Relaxed structures: Pnma IrGe(101) on P63/mmc InSe(0001)

2 cells of IrGe(101) on 4 of InSe(0001), with [010] along [1-100]; the film is strained by −1.8% and −3.8% in the plane and +2.7% along its normal. The learned potential PET-MAD placed the film on the substrate, for up to three pairs of terminations. DFT then relaxed up to 6 Å on each side of the interface, with the rest of the substrate held and the rest of the film rigid, and the same atoms of each slab alone.

The strained slab of Pnma IrGe(101) alone (24 Ge and 24 Ir atoms), relaxed in r2SCAN+rVV10:
48
Lattice="0 6.9726 0 -8.0513 0 0 0 0 25.6" pbc="T T F"
Ge -7.848 0.41 6.909
Ge -7.72 3.898 6.978
Ge -4.287 0.41 7.213
Ge -4.438 3.898 7.548
Ir -6.105 2.026 7.665
Ir -6.106 5.769 7.668
Ir -1.981 0.408 7.864
Ir -2.006 3.899 7.919
Ir -3.849 2.001 9.32
Ir -3.85 5.794 9.323
Ir -7.67 3.899 9.442
Ir -7.801 0.41 9.483
Ge -1.425 2.169 9.533
Ge -1.427 5.626 9.536
Ge -6.118 2.119 10.182
Ge -6.118 5.675 10.188
Ge -4.043 3.898 11.02
Ge -4.024 0.412 11.224
Ge -0.754 0.413 11.801
Ge -0.663 3.898 11.779
Ir -2.408 2.217 11.914
Ir -6.31 3.893 11.948
Ir -2.406 5.58 11.915
Ir -6.37 0.414 11.973
Ir -0.236 2.156 13.649
Ir -0.236 5.642 13.649
Ir -4.198 0.411 13.706
Ir -4.198 3.897 13.706
Ge -5.882 2.152 13.844
Ge -5.882 5.638 13.844
Ge -2.554 2.156 14.503
Ge -2.554 5.643 14.503
Ge -0.524 0.413 15.397
Ge -0.524 3.899 15.397
Ge -5.231 0.414 16.092
Ge -5.231 3.9 16.092
Ir -6.965 2.157 16.169
Ir -6.965 5.643 16.169
Ir -2.807 0.411 16.265
Ir -2.807 3.897 16.265
Ir -4.637 2.158 17.767
Ir -4.637 5.644 17.767
Ir -0.521 0.417 17.928
Ir -0.521 3.903 17.928
Ge -2.272 2.156 18.176
Ge -2.272 5.642 18.176
Ge -6.896 2.158 18.656
Ge -6.896 5.644 18.656
